Relaxed structures from a DFT study of Al(N(CH3)2)F2 adsorbed on Al-terminated RuAl(100)

They can include metastable forms and reference structures, such as a clean host or a free molecule. Learned potentials proposed many of the starting structures, and made any amorphous part.

A slab (Al49C2F2H6NRu36), relaxed in rev-vdW-DF2 with the first 48 atoms held:
96
Lattice="10.7907 0 0 -4.1503 9.9606 0 0 0 25" pbc="T T F"
Al 0 0 6
Al 4.15 0.83 6
Al 8.3 1.66 6
Al 1.66 2.49 6
Al 5.81 3.32 6
Al -0.83 4.15 6
Al 3.32 4.98 6
Al 7.471 5.81 6
Al 0.83 6.64 6
Al 4.98 7.471 6
Al -1.66 8.3 6
Al 2.49 9.131 6
Ru 2.075 0.415 7.496
Ru 6.225 1.245 7.496
Ru -0.415 2.075 7.496
Ru 3.735 2.905 7.496
Ru 7.886 3.735 7.496
Ru 1.245 4.565 7.496
Ru 5.395 5.395 7.496
Ru -1.245 6.225 7.496
Ru 2.905 7.056 7.496
Ru 7.055 7.886 7.496
Ru 0.415 8.716 7.496
Ru 4.565 9.546 7.496
Al 0 0 8.993
Al 4.15 0.83 8.993
Al 8.3 1.66 8.993
Al 1.66 2.49 8.993
Al 5.81 3.32 8.993
Al -0.83 4.15 8.993
Al 3.32 4.98 8.993
Al 7.471 5.81 8.993
Al 0.83 6.64 8.993
Al 4.98 7.471 8.993
Al -1.66 8.3 8.993
Al 2.49 9.131 8.993
Ru 2.075 0.415 10.489
Ru 6.225 1.245 10.489
Ru -0.415 2.075 10.489
Ru 3.735 2.905 10.489
Ru 7.886 3.735 10.489
Ru 1.245 4.565 10.489
Ru 5.395 5.395 10.489
Ru -1.245 6.225 10.489
Ru 2.905 7.056 10.489
Ru 7.055 7.886 10.489
Ru 0.415 8.716 10.489
Ru 4.565 9.546 10.489
Al -0.829 4.131 11.946
Al 4.118 0.821 12.002
Al 8.301 1.651 11.96
Al 1.667 2.457 11.981
Al 5.811 3.314 11.955
Al 3.324 4.978 11.951
Al 7.464 5.828 11.96
Al 0.829 6.665 11.952
Al 4.992 7.482 11.967
Al -1.669 8.329 12.006
Al 2.488 9.133 11.968
Al -4.123 9.958 12.012
Ru 6.224 1.248 13.523
Ru -0.414 2.057 13.512
Ru 3.743 2.899 13.512
Ru 7.885 3.736 13.499
Ru 1.245 4.587 13.474
Ru 5.391 5.393 13.492
Ru -1.237 6.192 13.483
Ru 2.91 7.052 13.509
Ru 0.406 8.734 13.542
Ru 4.561 9.546 13.54
Ru 7.061 7.91 13.566
Ru 2.072 0.394 13.899
Al 8.291 1.677 14.773
Al 1.643 2.611 14.765
Al 5.816 3.337 14.777
Al -0.828 4.133 14.757
Al 3.325 4.973 14.773
Al 7.459 5.806 14.758
Al 0.84 6.65 14.76
Al 4.984 7.454 14.778
Al 2.483 9.119 14.783
Al 4.274 0.891 14.924
Al -1.609 8.091 14.877
Al 10.634 0.013 14.998
Al 2.109 0.195 16.372
F -1.636 8.424 16.757
F 3.649 0.879 16.934
N 0.325 0.196 17.078
H 0.198 2.321 17.181
H 6.829 8.061 17.419
C -0.16 1.431 17.721
H 9.524 1.465 17.718
H 5.394 9.004 17.921
C 6.499 9.002 17.877
H 0.184 1.49 18.769
H 6.886 9.047 18.91

A slab (Al49C2F2H6NRu36), relaxed in rev-vdW-DF2 with the first 48 atoms held:
96
Lattice="10.7907 0 0 -4.1503 9.9606 0 0 0 25" pbc="T T F"
Al 0 0 6
Al 4.15 0.83 6
Al 8.3 1.66 6
Al 1.66 2.49 6
Al 5.81 3.32 6
Al -0.83 4.15 6
Al 3.32 4.98 6
Al 7.471 5.81 6
Al 0.83 6.64 6
Al 4.98 7.471 6
Al -1.66 8.3 6
Al 2.49 9.131 6
Ru 2.075 0.415 7.496
Ru 6.225 1.245 7.496
Ru -0.415 2.075 7.496
Ru 3.735 2.905 7.496
Ru 7.886 3.735 7.496
Ru 1.245 4.565 7.496
Ru 5.395 5.395 7.496
Ru -1.245 6.225 7.496
Ru 2.905 7.056 7.496
Ru 7.055 7.886 7.496
Ru 0.415 8.716 7.496
Ru 4.565 9.546 7.496
Al 0 0 8.993
Al 4.15 0.83 8.993
Al 8.3 1.66 8.993
Al 1.66 2.49 8.993
Al 5.81 3.32 8.993
Al -0.83 4.15 8.993
Al 3.32 4.98 8.993
Al 7.471 5.81 8.993
Al 0.83 6.64 8.993
Al 4.98 7.471 8.993
Al -1.66 8.3 8.993
Al 2.49 9.131 8.993
Ru 2.075 0.415 10.489
Ru 6.225 1.245 10.489
Ru -0.415 2.075 10.489
Ru 3.735 2.905 10.489
Ru 7.886 3.735 10.489
Ru 1.245 4.565 10.489
Ru 5.395 5.395 10.489
Ru -1.245 6.225 10.489
Ru 2.905 7.056 10.489
Ru 7.055 7.886 10.489
Ru 0.415 8.716 10.489
Ru 4.565 9.546 10.489
Al 0.835 6.639 11.95
Al 4.155 0.837 11.959
Al 8.293 1.68 11.961
Al 1.67 2.492 11.956
Al 5.807 3.351 12.018
Al -0.854 4.146 11.961
Al 3.354 4.982 11.991
Al 7.441 5.801 12.012
Al 4.992 7.436 11.991
Al -1.665 8.296 11.957
Al 2.492 9.133 11.953
Al 6.642 9.953 11.956
Ru 2.074 0.414 13.491
Ru 6.228 1.236 13.523
Ru -0.408 2.069 13.509
Ru 3.755 2.91 13.53
Ru 1.226 4.559 13.487
Ru -1.226 6.229 13.51
Ru 2.909 7.055 13.502
Ru 7.057 7.873 13.528
Ru 0.42 8.71 13.496
Ru 4.565 9.562 13.489
Ru 7.854 3.75 13.558
Ru 5.407 5.385 13.986
Al 4.137 0.81 14.763
Al 8.314 1.67 14.762
Al 1.672 2.484 14.765
Al -0.842 4.135 14.764
Al 3.185 4.962 14.809
Al 0.838 6.646 14.776
Al 4.947 7.603 14.815
Al -1.65 8.318 14.767
Al 2.486 9.125 14.774
Al -4.14 9.952 14.775
Al 7.651 5.863 14.931
Al 5.826 3.131 15.011
Al 5.584 5.318 16.532
F 7.325 5.83 16.792
N 5.755 3.443 17.016
H 3.645 3.237 17.213
H 7.864 3.419 17.283
H 4.578 1.803 17.715
C 4.568 2.911 17.713
F 4.685 6.155 17.693
H 7.026 1.92 17.791
C 6.959 3.025 17.763
H 4.54 3.261 18.759
H 6.927 3.393 18.803

A slab (Al49C2F2H6NRu36), relaxed in rev-vdW-DF2 with the first 48 atoms held:
96
Lattice="10.7907 0 0 -4.1503 9.9606 0 0 0 25" pbc="T T F"
Al 0 0 6
Al 4.15 0.83 6
Al 8.3 1.66 6
Al 1.66 2.49 6
Al 5.81 3.32 6
Al -0.83 4.15 6
Al 3.32 4.98 6
Al 7.471 5.81 6
Al 0.83 6.64 6
Al 4.98 7.471 6
Al -1.66 8.3 6
Al 2.49 9.131 6
Ru 2.075 0.415 7.496
Ru 6.225 1.245 7.496
Ru -0.415 2.075 7.496
Ru 3.735 2.905 7.496
Ru 7.886 3.735 7.496
Ru 1.245 4.565 7.496
Ru 5.395 5.395 7.496
Ru -1.245 6.225 7.496
Ru 2.905 7.056 7.496
Ru 7.055 7.886 7.496
Ru 0.415 8.716 7.496
Ru 4.565 9.546 7.496
Al 0 0 8.993
Al 4.15 0.83 8.993
Al 8.3 1.66 8.993
Al 1.66 2.49 8.993
Al 5.81 3.32 8.993
Al -0.83 4.15 8.993
Al 3.32 4.98 8.993
Al 7.471 5.81 8.993
Al 0.83 6.64 8.993
Al 4.98 7.471 8.993
Al -1.66 8.3 8.993
Al 2.49 9.131 8.993
Ru 2.075 0.415 10.489
Ru 6.225 1.245 10.489
Ru -0.415 2.075 10.489
Ru 3.735 2.905 10.489
Ru 7.886 3.735 10.489
Ru 1.245 4.565 10.489
Ru 5.395 5.395 10.489
Ru -1.245 6.225 10.489
Ru 2.905 7.056 10.489
Ru 7.055 7.886 10.489
Ru 0.415 8.716 10.489
Ru 4.565 9.546 10.489
Al 0.83 6.629 11.946
Al 4.984 7.47 11.95
Al 0.014 0.011 11.966
Al 4.144 0.856 12.016
Al 8.289 1.662 11.969
Al 1.69 2.487 12.005
Al 5.781 3.308 12.005
Al -0.832 4.141 11.957
Al 3.329 4.943 11.98
Al 7.471 5.804 11.955
Al -1.663 8.317 11.96
Al 2.487 9.158 11.956
Ru -0.423 2.076 13.527
Ru 7.886 3.74 13.526
Ru 1.245 4.556 13.506
Ru 5.4 5.391 13.507
Ru -1.244 6.221 13.496
Ru 2.906 7.073 13.47
Ru 7.05 7.884 13.491
Ru 0.421 8.684 13.495
Ru 4.573 9.544 13.509
Ru 2.087 0.435 13.565
Ru 6.205 1.263 13.56
Ru 3.739 2.874 13.907
Al -1.674 8.283 14.75
Al 8.291 1.65 14.778
Al -0.835 4.166 14.778
Al 3.299 5.095 14.764
Al 7.475 5.831 14.774
Al 0.833 6.625 14.767
Al 4.985 7.464 14.771
Al 2.506 9.13 14.75
Al -4.142 9.951 14.777
Al 1.516 2.51 14.923
Al 5.93 3.4 14.923
Al 4.197 0.598 14.955
Al 3.779 2.679 16.393
F 2.088 2.838 16.933
F 5.282 3.476 16.928
N 4.141 0.881 16.994
H 2.098 0.331 17.222
H 6.238 1.163 17.225
C 3.071 0.143 17.692
C 5.413 0.613 17.693
H -0.881 9.014 17.656
H 1.5 9.491 17.654
H 3.013 0.443 18.753
H 5.349 0.908 18.754
